Relaxed surfaces of PdCu6Zn (Fm-3m)

Miller indices refer to the conventional cell with roughly a = 7.3 Å. A slab's termination, or an adsorbate's site, needn't be the most stable one. Unless it was free, the lattice is the bulk crystal's, which may come from another functional.

A (111) slab (18 Cu, 3 Pd and 3 Zn atoms), relaxed in r2SCAN with the first 8 atoms held:
24
Lattice="5.1654 0 0 -2.5827 4.4734 0 0 0 24.8239" pbc="T T F"
Cu 1.291 0.746 11.358
Cu 3.874 0.746 11.358
Pd 0 2.982 11.358
Cu 2.583 2.982 11.358
Zn 0 0 13.466
Cu 2.583 0 13.466
Cu -1.291 2.237 13.466
Cu 1.291 2.237 13.466
Pd 0 0 7.13
Cu -1.287 2.239 7.207
Cu 1.287 2.239 7.207
Cu 0 4.468 7.207
Cu 0 1.481 9.253
Zn 2.583 1.491 9.277
Cu -1.3 3.733 9.253
Cu 1.3 3.733 9.253
Cu 0 1.494 15.566
Pd 2.583 1.491 15.579
Cu -1.288 3.726 15.566
Cu 1.288 3.726 15.566
Cu 1.263 0.729 17.656
Cu 3.903 0.729 17.656
Zn 0 2.982 17.736
Cu 2.583 3.015 17.656

A (100) slab (18 Cu, 3 Pd and 3 Zn atoms), relaxed in r2SCAN with the first 8 atoms held:
24
Lattice="5.1654 0 0 0 5.1654 0 0 0 23.4113" pbc="T T F"
Cu 1.291 1.291 10.793
Cu 3.874 1.291 10.793
Cu 1.291 3.874 10.793
Cu 3.874 3.874 10.793
Zn 0 0 12.619
Cu 2.583 0 12.619
Cu 0 2.583 12.619
Pd 2.583 2.583 12.619
Cu 1.327 1.327 7.201
Cu 3.839 1.327 7.201
Cu 1.327 3.839 7.201
Cu 3.839 3.839 7.201
Pd 0 0 8.925
Cu 2.583 0 8.966
Cu 0 2.583 8.966
Zn 2.583 2.583 8.994
Cu 1.283 1.283 14.449
Cu 3.883 1.283 14.449
Cu 1.283 3.883 14.449
Cu 3.883 3.883 14.449
Cu 2.583 0 16.164
Cu 0 2.583 16.164
Zn 2.583 2.583 16.233
Pd 0 0 16.295

A (331) slab (42 Cu, 7 Pd and 7 Zn atoms), relaxed in r2SCAN with the first 24 atoms held:
56
Lattice="5.1654 0 0 2.5827 11.2578 0 0 0 25.1732" pbc="T T F"
Cu 2.583 4.74 10.492
Zn 5.165 4.74 10.492
Cu 3.874 10.369 10.492
Cu 6.457 10.369 10.492
Cu 2.583 1.185 11.33
Pd 5.165 1.185 11.33
Cu 3.874 6.814 11.33
Cu 6.457 6.814 11.33
Cu 1.291 3.259 12.168
Cu 3.874 3.259 12.168
Zn 2.583 8.888 12.168
Cu 5.165 8.888 12.168
Pd 2.583 5.333 13.006
Cu 5.165 5.333 13.006
Cu 3.874 10.962 13.006
Cu 6.457 10.962 13.006
Zn 2.583 1.778 13.844
Cu 5.165 1.778 13.844
Cu 3.874 7.406 13.844
Cu 6.457 7.406 13.844
Cu 1.291 3.851 14.681
Cu 3.874 3.851 14.681
Cu 2.583 9.48 14.681
Pd 5.165 9.48 14.681
Zn 2.583 7.688 7.24
Cu 5.165 7.704 7.234
Cu 1.257 2.05 7.327
Cu 3.908 2.05 7.327
Pd 2.583 4.147 7.941
Cu 5.165 4.131 8.011
Cu 3.843 9.757 7.981
Cu 6.488 9.757 7.981
Zn 2.583 0.513 8.772
Cu 5.165 0.511 8.775
Cu 3.876 6.187 8.789
Cu 6.455 6.187 8.789
Cu 1.302 2.671 9.677
Cu 3.864 2.671 9.677
Cu 2.583 8.284 9.707
Pd 5.165 8.289 9.665
Cu 1.284 0.308 15.481
Cu 3.881 0.308 15.481
Zn 5.165 5.935 15.467
Cu 2.583 5.958 15.521
Cu 2.583 2.398 16.399
Pd 5.165 2.408 16.418
Cu 3.867 8.033 16.379
Cu 6.463 8.033 16.379
Cu 1.308 4.475 17.142
Cu 3.857 4.475 17.142
Cu 5.165 10.049 17.196
Zn 2.583 9.985 17.303
Cu 1.319 0.776 17.864
Cu 3.846 0.776 17.864
Cu 5.165 6.498 17.853
Pd 2.583 6.533 17.994

A (110) slab (24 Cu, 4 Pd and 4 Zn atoms), relaxed in r2SCAN:
32
Lattice="5.1654 0 0 0 7.305 0 0 0 24.6108" pbc="T T F"
Cu 1.313 1.894 7.36
Cu 3.853 1.894 7.36
Zn 0 3.793 8.341
Pd 0 7.256 8.386
Cu 2.583 0.006 8.482
Cu 2.583 3.668 8.457
Cu 1.298 5.465 9.685
Cu 3.867 5.465 9.685
Cu 1.276 1.791 9.77
Cu 3.889 1.791 9.77
Pd 2.583 3.637 11.027
Cu 0 3.655 11.002
Cu 0 7.263 10.992
Zn 2.583 7.258 11.04
Cu 1.293 1.803 12.307
Cu 3.873 1.803 12.307
Cu 1.29 5.456 12.304
Cu 3.875 5.456 12.304
Cu 2.583 0.002 13.609
Zn 0 3.605 13.571
Cu 2.583 3.61 13.619
Pd 0 7.289 13.584
Cu 1.307 5.444 14.84
Cu 3.859 5.444 14.84
Cu 1.285 1.812 14.926
Cu 3.881 1.812 14.926
Cu 0 3.658 16.128
Cu 0 0.016 16.154
Pd 2.583 3.603 16.225
Zn 2.583 0.14 16.27
Cu 1.27 5.546 17.251
Cu 3.895 5.546 17.251
